Relaxed point defects in In2GeTe6 (C2/c)

Each is one defect in a periodic cell, named by the atoms that it adds and removes. Nearby atoms may have rearranged, and its site needn't be the most stable one. Unless it was free, the lattice is the bulk crystal's, which may come from another functional.

One interstitial Ag atom (AgGe6In12Te36, charge -1), relaxed in r2SCAN+rVV10:
55
Lattice="10.4219 0 7.1028 0 13.7007 0 -11.2435 6.8504 6.5709" pbc="T T T"
Te 0.632 12.468 0.831
Te 1.249 3.526 1.288
Ge -1.034 4.859 1.622
Te -3.303 3.601 1.934
Ag 0.544 10.018 2.09
Te -2.727 12.917 2.297
In 1.04 0.966 2.601
Te -3.324 7.708 2.71
Te 3.75 0.695 3.046
In -5.092 12.16 3.614
In 2.022 5.083 3.764
Te -0.565 6.098 3.847
Te -1.379 14.57 4.115
Te 5.891 7.669 4.381
Te 6.086 3.402 4.653
Te -0.565 10.04 4.698
Ge -2.881 8.825 4.995
Ge 3.98 1.963 5.295
Te -5.162 10.037 5.47
Te 1.772 3.2 5.808
Te -4.682 14.395 5.792
Te 2.487 7.627 6.006
In -0.885 12.437 6.171
Te -5.54 6.237 6.297
Te 8.965 6.169 6.517
In 6.292 5.458 6.571
Te 1.728 13.219 6.606
In -8.017 18.795 6.66
In 7.309 1.843 6.831
Te -2.424 7.345 7.078
In -7.159 15.068 7.064
Te 4.883 14.299 7.323
Te -9.945 14.559 7.284
In 0.201 8.098 7.578
Te -3.257 12.889 7.642
Te -2.573 17.305 7.784
Te 3.876 6.114 7.873
Te 4.455 10.497 8.191
Ge -4.771 18.531 8.355
Ge 2.163 11.689 8.652
Te -7 17.196 8.911
Te -0.094 10.463 9.027
Te -6.725 12.868 9.163
Te 0.608 5.934 9.573
In -2.837 15.391 9.789
Te -0.27 14.331 9.948
In 4.384 8.34 10.017
Te -4.597 19.702 10.654
Te 2.652 12.882 10.906
In -1.84 6.069 11.08
Te 2 7.613 11.341
Te 2.473 16.861 11.702
Ge 0.123 15.75 12.063
Te -1.446 8.526 12.315
Te -2.131 17.107 12.252

One interstitial Ag atom (AgGe6In12Te36, atomic moments summing to 0.6 μB), relaxed in r2SCAN+rVV10:
55
Lattice="10.4219 0 7.1028 0 13.7007 0 -11.2435 6.8504 6.5709" pbc="T T T"
Te 0.828 12.988 0.994
Te 1.345 3.627 1.292
Ge -0.978 4.824 1.61
Ag -1.035 10.963 1.694
Te -3.257 3.58 1.917
Te -2.841 13.098 2.317
Te -3.34 7.664 2.541
In 1.051 1.468 3.071
Te 3.573 14.088 3.363
In -5.208 12.094 3.522
In 1.996 5.387 3.875
Te -0.716 6.014 3.889
Te -1.471 14.543 4.279
Te 5.978 7.662 4.439
Te -0.594 10.083 4.359
Te 6.134 3.337 4.674
Ge -2.839 8.803 4.809
Ge 4.005 1.94 5.373
Te -5.122 9.981 5.37
Te 1.75 3.232 5.681
Te -4.774 14.45 5.801
Te 2.523 7.632 6.005
Te -5.466 6.006 6.057
In -0.886 12.2 6.2
Te 9.083 6.049 6.467
In 6.389 5.415 6.587
In -7.968 18.826 6.829
In 7.235 1.743 6.889
Te 1.477 13.45 6.894
Te -2.47 7.425 6.98
In -7.217 15.134 7.1
Te -9.904 14.479 7.372
Te -3.457 12.701 7.508
Te 4.723 14.443 7.548
In 0.188 7.888 7.613
Te 3.9 6.034 7.813
Te 4.353 10.572 8.11
Te -2.47 17.275 8.136
Ge -4.736 18.55 8.266
Ge 2.053 11.708 8.73
Te -0.212 10.405 8.822
Te -6.902 17.218 9.015
Te -6.749 12.912 9.258
In -2.895 14.815 9.433
Te 0.679 5.869 9.633
In 4.39 8.345 9.887
Te -0.19 14.461 9.993
Te -4.366 6.516 10.203
In -1.895 19.273 11.005
Te 2.546 12.723 11.063
Te 2.036 7.694 11.27
Te 2.314 16.929 11.832
Ge 0.019 15.712 12.255
Te -1.48 8.024 12.529
Te -2.244 16.992 12.671

One interstitial Ag atom (AgGe6In12Te36, charge +2, atomic moments summing to 0.6 μB), relaxed in r2SCAN+rVV10:
55
Lattice="10.4219 0 7.1028 0 13.7007 0 -11.2435 6.8504 6.5709" pbc="T T T"
Te 0.897 13.054 0.948
Te 1.168 7.998 0.985
Te 1.219 3.694 1.188
Ag -0.303 10.552 1.539
Ge -1.051 4.849 1.721
Te -2.673 12.919 2.392
Te -3.308 7.737 2.617
In 1.129 1.805 3.267
Te 3.509 14.103 3.254
In -5.218 12.349 3.643
In 2.029 5.574 3.875
Te -0.724 5.954 4.025
Te -1.417 14.582 4.239
Te 5.878 7.537 4.278
Te -0.467 10.161 4.396
Te 6.456 3.082 4.704
Ge -2.77 8.94 4.85
Ge 4.17 1.879 5.27
Te -5.09 10.09 5.358
Te 1.994 3.353 5.662
Te -4.718 14.564 5.764
Te -5.307 5.854 5.883
Te 2.612 7.766 5.945
In -0.72 12.341 6.196
In -7.938 18.816 6.347
In 6.304 5.215 6.501
Te 8.78 6.469 6.832
Te -2.489 7.566 7.036
In -7.28 15.024 7.028
In 7.351 1.38 7.269
Te -3.401 12.736 7.395
Te 1.314 13.835 7.415
Te 4.702 14.248 7.412
In 0.227 7.897 7.487
Te 3.968 6.17 7.773
Te -2.433 17.216 8.05
Te 4.307 10.741 8.161
Ge -4.75 18.486 8.175
Te -0.212 10.404 8.728
Te -7.023 17.27 8.767
Ge 2.004 11.774 8.899
Te 7.096 3.568 9.039
Te -6.774 12.778 9.054
In -2.957 14.808 9.382
Te 0.723 5.837 9.478
In 4.438 8.531 9.949
Te -4.387 6.437 10.138
Te -0.675 13.695 10.619
In -1.868 19.153 10.739
Te 2.053 7.596 11.199
Te 2.463 12.49 11.351
Te 2.243 16.69 11.562
Ge -0.065 15.677 12.241
Te -2.29 17.019 12.538
Te -1.328 7.674 12.691

One interstitial Al atom (AlGe6In12Te36, charge +3), loosely relaxed in r2SCAN+rVV10:
55
Lattice="10.4219 0 7.1028 0 13.7007 0 -11.2435 6.8504 6.5709" pbc="T T T"
Ge -0.747 5.105 1.315
Te 1.658 11.298 1.41
Te 1.369 3.503 1.566
Al -0.783 1.931 1.774
Te -2.801 3.655 2.198
Te -0.327 7.04 2.997
Te -3.667 7.268 3.015
Te 3.615 1.319 3.141
In 1.484 13.296 3.495
Te -1.261 13.862 3.62
In 1.825 5.582 4.003
In -5.195 12.394 4.184
Te 5.819 7.98 4.295
Te -7.534 16.87 4.445
Te -0.939 10.085 4.712
Te 5.933 3.684 4.838
Ge -3.124 8.672 5.121
Ge 3.639 2.469 5.511
Te -5.416 9.952 5.611
In -8.001 5.539 5.826
Te 2.576 7.878 5.94
Te 1.437 3.719 6.02
Te -4.323 14.515 5.957
In 6.258 6.031 6.436
Te 1.464 13.257 6.398
Te -9.433 13.962 6.449
Te 9.42 0.907 6.486
In -0.952 11.885 6.848
In 6.951 2.058 6.917
Te -5.781 6.684 6.931
In -6.973 15.104 6.969
Te -2.407 7.14 7.079
In 0.067 8.286 7.141
Te 4.434 14.733 7.531
Te 3.82 6.307 7.863
Te -3.386 12.804 7.912
Te 4.739 10.431 7.963
Te -3.029 17.373 8.072
Ge 2.466 11.755 8.413
Ge -5.201 18.715 8.798
Te 0.217 10.383 9.027
Te 6.889 12.136 9.104
Te -6.787 13.009 9.223
Te -7.318 17.014 9.182
Te 0.543 6.005 9.372
Te 0.003 14.813 9.365
In -2.699 15.229 9.937
In 4.273 8.502 10.105
In -2.019 18.969 10.382
Te 2.511 12.833 10.782
Te -4.6 19.784 11.068
Te 1.594 7.73 11.296
Ge 0.487 15.749 11.712
Te -1.742 16.966 12.381
Te -2.224 12.845 12.638

One interstitial Al atom (AlGe6In12Te36, charge +1), loosely relaxed in r2SCAN+rVV10:
55
Lattice="10.4219 0 7.1028 0 13.7007 0 -11.2435 6.8504 6.5709" pbc="T T T"
Te 0.695 12.79 0.984
Te 1.349 3.345 1.171
Ge -0.912 4.757 1.457
Te -3.199 3.594 1.993
Te -2.667 12.942 2.291
Te -3.487 7.545 2.818
Te 3.834 0.726 3.085
In 1.127 1.25 3.2
In -5.084 12.31 3.623
Te -0.592 5.95 3.736
In 2.117 5.69 4.268
Te -1.447 14.49 4.253
Te 5.902 7.661 4.522
Te -0.667 10.032 4.719
Te 6.126 3.476 4.834
Ge -2.926 8.756 5.03
Ge 4.02 2.061 5.312
Te -5.144 10.122 5.474
Te 1.715 3.242 5.626
Te -4.646 14.468 5.874
Al -10.288 8.102 6.124
Te 2.583 7.824 6.165
Te 9 6.103 6.421
Te -5.639 6.174 6.429
In -0.966 12.25 6.426
Te 1.641 13.173 6.47
In 6.316 5.486 6.784
In -8.082 18.632 6.849
In 7.222 1.696 7.048
Te -2.459 7.175 7.041
In -7.178 15.005 7.033
Te -9.855 14.337 7.173
In 0.028 8.32 7.397
Te 4.658 14.419 7.427
Te -3.367 12.9 7.771
Te 3.836 6.168 8.003
Te -2.645 17.364 8.079
Te 4.435 10.594 8.155
Ge -4.964 18.487 8.521
Ge 2.163 11.81 8.619
Te -7.125 17.056 9.003
Te -0.077 10.538 9.099
Te -6.763 12.901 9.297
Te 0.505 6.011 9.436
Te -0.168 14.47 9.82
In -2.836 15.238 9.928
In 4.388 8.612 10.123
In -2.014 19.189 10.678
Te -4.769 19.642 10.813
Te 2.639 12.968 10.886
Te 2.023 7.374 11.374
Te -1.936 8.363 11.768
Te 2.456 16.886 11.755
Ge 0.172 15.667 12.083
Te -2.104 16.951 12.439

One interstitial Al atom (AlGe6In12Te36, charge -1), relaxed in r2SCAN+rVV10:
55
Lattice="10.4219 0 7.1028 0 13.7007 0 -11.2435 6.8504 6.5709" pbc="T T T"
Te 0.626 12.974 0.879
Te 0.79 3.417 1.032
Ge -1.319 4.858 1.787
Te -3.514 3.596 2.266
Te -2.555 12.946 2.438
Te 3.76 0.87 2.88
Te -3.38 7.722 2.971
In 1.023 1.414 3.088
In 1.998 4.957 3.087
In -5.053 11.922 3.24
Te -0.422 6.076 3.898
Te -1.361 14.443 4.449
Te 6.46 3.294 4.873
Te 5.935 8.453 4.858
Te -0.835 10.16 4.875
Ge 4.175 2.022 5.163
Ge -3.046 8.863 5.276
Te 1.92 3.325 5.435
Te -5.331 10.225 5.537
Te -4.865 14.57 5.671
Te 2.439 7.61 5.869
In 6.159 5.894 5.969
Te -5.416 6.183 6.243
Te 1.547 13.012 6.406
In -8.089 19.142 6.362
Te -9.618 14.14 6.799
Te 8.69 6.498 6.934
In -7.17 15.362 6.949
In -0.916 11.92 7.058
Al -5.112 12.418 7.083
In 0.11 8.215 7.321
Te 4.612 14.306 7.288
Te -2.583 7.548 7.442
In 7.216 1.591 7.455
Te 3.773 5.854 7.585
Te 4.526 10.354 8.04
Te -2.795 17.212 8.108
Ge -5.03 18.568 8.446
Ge 2.315 11.75 8.551
Te -3.099 12.31 8.705
Te -7.367 17.413 8.847
Te -6.785 12.889 9.05
Te 0.25 10.307 9.238
Te 0.544 5.98 9.411
In 4.308 7.902 9.54
Te -0.156 14.676 9.659
In -2.901 15.125 10.083
Te 2.931 13.173 10.63
In -1.986 18.922 10.552
Te -4.607 19.848 10.651
Te 1.968 7.621 11.168
Te 2.495 17.072 11.592
Ge 0.284 15.757 11.951
Te -1.895 16.986 12.557
Te -1.607 7.608 12.669

One interstitial Al atom (AlGe6In12Te36, atomic moments summing to 0.6 μB), loosely relaxed in r2SCAN+rVV10:
55
Lattice="10.4219 0 7.1028 0 13.7007 0 -11.2435 6.8504 6.5709" pbc="T T T"
Te 0.691 12.892 0.935
Te 1.346 3.409 1.195
Ge -0.937 4.781 1.483
Te -3.181 3.536 1.956
Te -2.707 12.931 2.333
Te -3.612 7.629 2.83
Te 3.782 0.665 3.176
In 1.098 1.271 3.168
Te -0.6 6.007 3.735
In -5.097 12.358 3.7
In 2.111 5.682 4.296
Te -1.457 14.495 4.265
Te 5.878 7.676 4.493
Te -0.61 10.065 4.63
Te 6.086 3.436 4.744
Ge -2.861 8.837 4.987
Ge 4.003 2.019 5.372
Te -5.01 10.251 5.644
Te 1.714 3.239 5.661
Te -4.658 14.484 5.89
Al -10.148 8.195 6.056
Te 2.602 7.811 6.196
Te 8.953 6.126 6.449
In -0.921 12.216 6.376
Te -5.743 6.315 6.483
Te 1.687 13.159 6.532
In 6.279 5.418 6.747
In -8.114 18.649 6.814
In 7.244 1.731 6.9
Te -2.451 7.227 6.97
Te -9.882 14.343 7.136
In -7.193 15.004 7.077
Te 4.739 14.401 7.481
In 0.108 8.031 7.603
Te -3.31 12.931 7.758
Te -2.805 17.307 7.944
Te 3.872 6.143 8.027
Te 4.478 10.511 8.264
Ge -5.021 18.526 8.492
Ge 2.198 11.724 8.627
Te -0.048 10.441 9.036
Te -7.177 17.076 9.024
Te 0.42 5.559 9.148
Te -6.756 12.878 9.286
Te -0.233 14.422 9.811
In -2.859 15.325 9.92
In 4.347 8.797 10.487
In -1.945 19.259 10.607
Te -4.708 19.601 10.816
Te 2.592 12.881 10.915
Te 2.053 7.457 11.36
Te -1.843 8.39 11.712
Te 2.455 16.902 11.736
Ge 0.168 15.664 12.039
Te -2.075 17.009 12.387

One interstitial Al atom (AlGe6In12Te36, charge +2, atomic moments summing to 0.5 μB), loosely relaxed in r2SCAN+rVV10:
55
Lattice="10.4219 0 7.1028 0 13.7007 0 -11.2435 6.8504 6.5709" pbc="T T T"
Te 0.633 12.919 1.004
Te 1.332 3.556 1.327
Al -0.981 8.219 1.543
Ge -0.973 4.728 1.654
Te -3.289 3.613 2.104
Te -2.711 12.93 2.401
Te -3.476 7.554 2.753
Te 3.887 0.918 2.913
In 1.143 1.358 3.13
In -5.233 12.303 3.595
Te -0.499 6.296 3.699
In 2.146 5.308 3.783
Te -1.397 14.503 4.297
Te -0.675 10.082 4.35
Te 5.957 7.705 4.497
Te 6.511 3.272 4.877
Ge -2.904 8.877 4.953
Ge 4.227 2.028 5.225
Te -5.229 10.058 5.343
Te 1.94 3.247 5.672
Te -4.697 14.521 5.776
Te 2.508 7.642 5.995
Te -5.425 6.162 6.148
Te 9.056 10.057 6.23
In -0.884 12.134 6.285
In -8.072 19.137 6.458
In 6.261 5.36 6.714
Te 8.929 6.231 6.664
Te 1.529 13.418 6.695
Te -2.548 7.563 7.149
Te -9.72 14.255 7.073
In -7.103 15.34 7.082
Te 4.688 14.243 7.292
In 7.293 1.445 7.404
In 0.155 7.962 7.524
Te -3.457 12.751 7.514
Te 3.828 6.129 7.911
Te 4.392 10.625 8.073
Te -2.662 17.317 8.163
Ge -4.913 18.642 8.381
Ge 2.095 11.783 8.641
Te -0.163 10.459 8.823
Te -7.203 17.454 8.919
Te -6.657 12.995 9.195
In -2.945 14.837 9.498
Te 0.605 5.935 9.585
Te -0.198 14.627 9.806
In 4.263 8.532 9.934
Te -4.545 20.058 10.51
In -1.997 19.024 10.8
Te 2.478 12.824 10.984
Te 1.876 7.747 11.279
Te 2.377 16.972 11.738
Ge 0.067 15.755 12.101
Te -1.439 7.675 12.793

One interstitial P atom (Ge6In12PTe36, charge -1), loosely relaxed in r2SCAN+rVV10:
55
Lattice="10.4219 0 7.1028 0 13.7007 0 -11.2435 6.8504 6.5709" pbc="T T T"
Te 0.579 12.969 1.04
Te 1.365 3.65 1.257
Ge -0.917 4.911 1.65
Te -3.118 3.527 2.284
Te -2.668 12.869 2.642
Te -3.519 7.457 2.989
In 1.068 1.519 3.077
Te 3.726 0.691 3.166
In 2.231 5.403 3.79
In -5.265 12.495 3.849
Te -0.472 6.107 3.914
Te -1.321 14.561 4.414
Te 6.171 7.574 4.456
Te -0.839 10.082 4.659
Te 6.377 3.221 5.036
Ge -3.087 8.774 5.168
Te -5.108 15.158 5.32
P -8.416 17.064 5.313
Ge 4.12 1.97 5.369
Te -5.334 10.127 5.491
Te 1.898 3.312 5.676
Te 2.734 7.646 5.946
In -8.279 5.792 6.069
Te -5.554 6.148 6.368
Te 1.621 13.06 6.536
Te 8.729 6.207 6.621
In -0.926 12.015 6.753
In 0.109 8.294 6.855
Te -9.811 14.151 6.924
In 6.262 5.069 7.122
In -7.312 15.358 7.198
Te -2.494 7.468 7.327
Te -3.461 12.892 7.355
Te 4.584 14.296 7.536
In 7.249 1.321 7.588
Te 3.769 6.095 8.007
Te -2.801 17.372 8.107
Te 4.558 10.521 8.219
Ge 2.227 11.637 8.629
Ge -5.124 18.545 8.573
Te 0.018 10.235 8.931
Te -6.529 12.931 9.137
Te -7.255 17.252 9.234
In -2.845 14.815 9.335
Te 0.45 5.875 9.473
Te -0.078 14.823 9.726
In 4.317 8.469 10.118
Te 3.568 16.584 10.609
Te -4.56 19.992 10.644
In -2.031 18.86 10.69
Te 2.361 12.625 10.996
Te 1.659 7.79 11.127
Ge 0.004 15.822 12.122
Te -2.282 16.9 12.66
Te -1.589 7.628 12.814

One interstitial P atom (Ge6In12PTe36, charge +1), relaxed in r2SCAN+rVV10:
55
Lattice="10.4219 0 7.1028 0 13.7007 0 -11.2435 6.8504 6.5709" pbc="T T T"
Te 0.535 12.985 1
Te 1.498 3.625 1.342
Ge -0.789 4.797 1.704
Te -3.023 3.37 1.842
Te -2.817 12.867 2.318
Te -3.287 7.655 2.689
Te 3.676 0.659 3.117
In 1.036 1.526 3.187
In -5.189 11.827 3.351
P -3.224 15.03 3.483
In 2.074 5.353 3.997
Te -0.625 6.032 3.952
Te 5.758 7.919 4.376
Te 6.285 3.392 4.599
Te -0.758 10.189 4.732
Te -1.191 15.234 4.918
Ge -2.977 8.809 4.994
Ge 4.153 1.947 5.303
Te -5.281 9.958 5.426
Te 1.989 3.236 5.837
Te -4.687 14.2 5.94
Te 2.565 7.637 6.009
In 6.319 5.769 6.219
Te -5.539 6.21 6.218
In -8.178 19.078 6.412
In 7.363 1.687 6.639
Te 9.071 6.013 6.582
Te 1.651 13.142 6.565
In -0.964 12.208 6.691
In -7.169 15.321 6.819
Te -2.516 7.378 7.1
In 0.082 8.309 7.21
Te -9.772 14.45 7.237
Te 4.948 14.283 7.373
Te 3.952 6.009 7.791
Te -3.428 12.726 7.956
Te -2.727 17.331 7.961
Te 4.309 10.346 8.09
Ge -4.995 18.595 8.376
Ge 2.137 11.713 8.666
Te -7.26 17.339 8.799
Te -0.108 10.405 9.072
Te -6.786 12.974 9.234
Te 0.587 5.951 9.282
In -2.904 15.202 9.769
In 4.412 8.171 9.929
Te -0.335 14.21 10.02
In -1.905 19.094 10.554
Te -4.597 19.849 10.597
Te 2.731 12.953 10.861
Te 1.924 7.548 11.139
Te 2.304 16.964 11.602
Ge 0.072 15.652 12.132
Te -2.177 16.956 12.393
Te -1.268 7.691 12.602

One interstitial P atom (Ge6In12PTe36, atomic moments summing to 0.6 μB), relaxed in r2SCAN+rVV10:
55
Lattice="10.4219 0 7.1028 0 13.7007 0 -11.2435 6.8504 6.5709" pbc="T T T"
Te 0.492 13.01 1.069
Te 1.367 3.59 1.321
Ge -0.853 4.941 1.571
Te -3.022 3.607 2.072
Te -2.91 12.915 2.647
Te -3.304 7.684 2.715
Te 3.632 0.709 3.118
In 0.966 1.592 3.303
In -5.292 11.683 3.314
In 2.127 5.291 3.845
Te -0.464 6.258 3.762
P -3.495 14.929 4.017
Te 5.831 7.845 4.325
Te 6.402 3.344 4.735
Te -0.773 10.176 4.768
Ge -3.009 8.797 5.037
Te -1.24 15.173 5.159
Ge 4.194 1.954 5.313
Te -5.339 9.893 5.463
Te 1.973 3.24 5.79
Te 2.551 7.54 5.99
Te -4.832 13.947 6.012
Te -5.495 6.18 6.202
In 6.369 5.737 6.286
Te 1.758 12.972 6.443
In -8.21 19.275 6.438
Te 9.095 6.216 6.472
In -7.066 15.623 6.493
In -0.929 12.296 6.634
Te -9.539 14.387 6.919
In 7.353 1.824 7.034
Te -2.494 7.341 7.111
In 0.073 8.367 7.147
Te 4.942 14.238 7.369
Te 3.947 5.924 7.782
Te -2.795 17.243 8.025
Te 4.333 10.23 8.067
Te -3.21 12.316 8.189
Ge -5.022 18.565 8.382
Ge 2.16 11.639 8.617
Te -7.297 17.326 8.726
Te -0.065 10.387 9.088
Te -6.724 12.953 9.137
Te 0.479 6.029 9.347
Te -0.044 14.656 9.613
In -2.841 14.852 9.582
In 4.36 8.048 9.925
Te -4.62 19.888 10.544
In -1.983 18.995 10.608
Te 2.707 12.945 10.79
Te 1.834 7.677 11.159
Te 2.303 17.269 11.492
Ge 0.155 15.762 11.937
Te -2.149 16.87 12.425
Te -1.434 7.628 12.675

One interstitial P atom (Ge6In12PTe36, charge -3), loosely relaxed in r2SCAN+rVV10:
55
Lattice="10.4219 0 7.1028 0 13.7007 0 -11.2435 6.8504 6.5709" pbc="T T T"
Te 1.353 7.716 1.07
Te 0.655 12.777 1.102
Te 1.412 3.585 1.393
Ge -0.942 4.637 1.753
P -2.511 2.959 2.125
Te -2.641 12.868 2.705
Te 3.931 0.798 2.899
Te -3.287 7.796 2.855
In 1.22 1.456 3.27
In -5.196 12.199 3.771
In 2.018 5.407 3.954
Te -0.735 5.859 4.049
Te 6.004 7.675 4.493
Te -1.339 14.574 4.518
Te 6.559 3.329 4.844
Te -0.878 10.432 5.002
Ge -3.107 9.029 5.128
Ge 4.38 1.862 5.216
Te -5.501 10.031 5.532
Te 2.12 3.112 5.749
Te 2.341 7.977 5.823
Te -4.779 14.419 5.928
Te 2.098 12.508 5.974
Te -5.633 6.227 6.194
In -8.137 18.753 6.518
In 6.291 5.472 6.718
Te 9.008 6.069 6.75
In -0.635 12.812 6.818
In 7.563 1.704 7.061
In -7.26 15.094 7.132
Te -2.634 7.592 7.242
In -0.053 8.609 7.186
Te 5.14 14.051 7.182
Te 3.707 6.273 7.56
Te -3.496 12.742 7.708
Te -2.715 17.253 7.833
Te 4.707 10.436 8.282
Ge -4.918 18.585 8.301
Ge 2.426 11.713 8.393
Te -0.057 14.848 8.752
Te -7.124 17.288 8.928
Te 0.547 6.032 9.221
Te 0.192 10.585 9.168
Te 5.769 4.104 9.296
Te -6.654 12.802 9.41
In -2.751 15.013 9.613
In 4.356 8.122 9.858
Te 2.8 13.434 10.307
In -1.846 18.761 10.448
Te -4.425 19.837 10.501
Te 1.94 7.474 11.171
Te 2.335 16.698 11.733
Ge 0.217 14.941 12.047
Te -2.051 16.547 12.168
Te -1.302 7.285 12.653

One interstitial N atom (Ge6In12NTe36, charge -3), loosely relaxed in r2SCAN+rVV10:
55
Lattice="10.4219 0 7.1028 0 13.7007 0 -11.2435 6.8504 6.5709" pbc="T T T"
Te 0.513 12.889 1.092
Ge -0.601 4.841 1.538
Te -2.79 3.482 2.273
Te -2.778 12.983 2.68
In 1.102 1.686 3.069
Te -3.585 7.302 3.092
Te 3.647 0.567 3.33
Te -0.18 6.345 3.61
In -5.36 12.346 3.872
Te 6.51 7.987 4.505
Te -1.189 10.161 4.519
Te -1.235 14.518 4.451
In 2.477 6.111 4.594
Te 6.424 3.109 5.032
Ge -3.329 8.902 5.111
Ge 4.09 1.99 5.439
Te -5.307 15.176 5.405
Te 1.878 3.428 5.524
Te -5.585 10.104 5.572
Te 2.135 8.588 5.819
Te -5.899 6.205 6.303
Te 8.95 6.121 6.525
In -8.362 18.663 6.535
Te 1.476 12.982 6.601
In -0.989 11.721 6.801
Te -9.787 14.448 6.971
In 6.526 4.972 7.18
Te -2.789 7.647 7.326
In -0.028 7.949 7.384
Te -3.415 12.87 7.414
In -7.122 14.881 7.517
In 7.266 1.311 7.557
Te -9.705 10.359 7.593
Te 3.957 5.698 7.652
Te 4.529 14.502 7.726
Te -2.782 17.423 7.9
Te 4.509 10.536 8.324
Ge -5.107 18.614 8.412
Ge 2.12 11.595 8.724
Te -7.324 17.269 9.001
Te -0.099 10.212 9.14
In -2.639 14.866 9.188
Te 0.606 5.821 9.346
In 4.259 7.913 9.396
Te -6.372 12.997 9.558
Te 0.129 15.086 9.558
In -1.983 18.803 10.452
Te -4.541 19.866 10.616
Te 3.26 16.757 10.92
Te 2.289 12.695 11.03
Te 1.979 7.561 11.079
Ge 0.254 15.994 12.012
N 1.662 17.269 12.066
Te -2.158 16.907 12.498
Te -1.57 7.452 12.752

One interstitial N atom (Ge6In12NTe36, charge -1), loosely relaxed in r2SCAN+rVV10:
55
Lattice="10.4219 0 7.1028 0 13.7007 0 -11.2435 6.8504 6.5709" pbc="T T T"
Te 0.527 12.955 1.012
Te 1.424 3.698 1.232
Ge -0.866 4.948 1.589
Te -3.075 3.57 2.22
Te -2.653 12.893 2.759
Te -3.472 7.58 2.904
In 1.067 1.516 2.996
Te 3.697 0.641 3.196
In 2.235 5.426 3.819
Te -0.422 6.252 3.79
In -5.309 12.505 3.848
Te 6.225 7.811 4.407
Te -1.262 14.635 4.458
Te -0.735 10.05 4.796
Te 6.341 3.212 4.94
Ge -3.03 8.838 5.111
Te -5.313 15.315 5.265
Ge 4.104 1.975 5.37
Te -5.293 10.154 5.51
Te 1.89 3.332 5.681
Te 2.659 7.659 5.999
Te -5.771 6.173 6.276
In -8.322 18.785 6.336
Te 8.78 6.249 6.574
Te 1.535 13.054 6.636
In 6.326 5.044 7.031
In -0.921 11.807 6.982
Te -9.814 14.409 6.957
In 0.071 8.021 7.204
Te -2.662 7.489 7.283
Te -3.379 12.932 7.347
In -7.148 14.931 7.349
Te 4.573 14.405 7.603
In 7.295 14.913 7.694
Te 3.883 6.137 7.972
Te -2.803 17.384 7.981
Te 4.546 10.539 8.294
Ge -5.115 18.584 8.429
Ge 2.21 11.621 8.704
Te -7.374 17.28 8.864
Te 0.046 10.144 9.125
Te -6.41 12.893 9.263
In -2.726 14.844 9.307
Te 0.539 5.864 9.376
Te 0.049 14.946 9.665
In 4.308 8.464 10.196
In -2.025 18.858 10.495
Te -4.613 19.861 10.629
Te 3.144 16.737 10.79
Te 2.324 12.596 11.079
Te 1.796 7.51 11.247
Ge 0.209 16.017 12.044
N 1.634 17.233 12.04
Te -2.152 16.998 12.558
Te -1.591 7.648 12.782

One interstitial N atom (Ge6In12NTe36, charge +1), loosely relaxed in r2SCAN+rVV10:
55
Lattice="10.4219 0 7.1028 0 13.7007 0 -11.2435 6.8504 6.5709" pbc="T T T"
Te 1.141 7.88 0.853
Te 0.547 12.948 0.854
Te 1.131 3.635 1.237
Ge -1.108 4.95 1.645
Te -3.375 3.685 2.091
Te -2.681 12.953 2.506
Te -3.361 7.731 2.826
Te 3.607 0.559 2.915
In 1.001 1.474 3.075
In 1.981 5.239 3.821
Te -0.641 6.14 3.907
In -5.021 12.326 3.966
Te 5.74 7.572 4.261
Te -1.431 14.577 4.394
Te -0.712 10.146 4.69
Te 6.44 3.158 4.81
Ge 4.202 1.828 5.121
Ge -2.989 8.842 5.142
Te -5.3 10.031 5.582
Te 1.966 3.111 5.662
Te -5.287 6.136 5.978
Te 2.557 7.6 5.964
Te -4.597 14.391 6.185
N -7.069 16.328 6.226
In -8.063 6.017 6.269
In -0.864 12.32 6.463
In 6.215 5.319 6.629
Te 8.795 6.283 6.588
In -7.46 14.169 6.722
Te 1.626 13.419 6.834
In 0.136 8.537 7.072
Te 4.846 13.945 7.079
Te -2.413 7.472 7.277
In 7.248 1.557 7.392
Te 3.809 6.091 7.916
Te -3.245 12.674 7.875
Te -2.563 17.252 7.989
Te -7.189 17.111 8.15
Ge -4.907 18.418 8.111
Te 4.414 10.606 8.35
Ge 2.152 11.817 8.803
Te -0.063 10.484 9.119
Te -6.751 12.562 9.141
Te 0.497 5.925 9.567
In -2.909 15.091 9.819
Te -0.164 14.631 10.046
In 4.348 8.38 10.062
Te -4.866 19.601 10.411
In -2.117 19.11 10.627
Te 2.817 13.347 10.895
Te 1.749 7.857 11.181
Te 2.273 17.238 11.846
Ge -0.058 15.943 12.269
Te -2.452 16.972 12.449
Te -1.58 7.688 12.677

One interstitial N atom (Ge6In12NTe36, charge -2, atomic moments summing to 0.6 μB), loosely relaxed in r2SCAN+rVV10:
55
Lattice="10.4219 0 7.1028 0 13.7007 0 -11.2435 6.8504 6.5709" pbc="T T T"
Te 0.61 12.873 0.879
Te 1.278 3.596 1.225
Te 0.759 8.368 1.297
Ge -1.004 4.826 1.673
N -0.952 9.211 1.84
Te -3.288 3.566 2.06
Te -2.765 8.316 2.186
Te -2.628 12.859 2.483
Te 3.783 0.669 2.989
In 1.112 1.398 3.035
In 2.057 5.3 3.789
In -5.091 12.147 3.765
Te -0.644 5.943 3.963
Te -1.351 14.549 4.306
Te 5.823 7.569 4.411
Te -0.41 10.278 4.727
Ge -2.711 8.983 4.781
Te 6.471 3.159 4.852
Ge 4.19 1.907 5.236
Te 1.928 3.164 5.636
Te -4.868 10.117 5.656
Te -4.617 14.464 5.828
Te 2.618 7.592 5.983
Te -5.53 6.263 6.208
In -8.159 19.052 6.151
Te 1.848 13.033 6.503
Te 8.978 6.135 6.587
In -0.829 12.304 6.638
In 6.344 5.269 6.714
In -7.438 14.711 6.746
Te -2.381 7.389 6.862
In 0.156 8.461 7.142
In 7.327 1.367 7.36
Te 4.681 14.297 7.425
Te -3.301 13.032 7.776
Te 3.842 5.934 7.85
Te -2.782 17.381 7.936
Ge -5.132 18.497 8.329
Te 4.571 10.338 8.473
Te -7.403 17.183 8.534
Ge 2.328 11.671 8.693
Te -0.004 10.495 9.087
Te -6.699 12.744 9.144
Te 0.439 6.103 9.276
In -2.96 15.333 9.867
Te -0.417 14.273 10.186
In 4.701 7.843 10.268
In -2.032 19.173 10.482
Te -4.739 19.764 10.58
Te 2.703 13.091 10.852
Te 1.821 7.587 11.151
Te 2.03 16.937 11.469
Ge -0.162 15.805 12.329
Te -2.48 17.092 12.355
Te -1.437 7.683 12.689
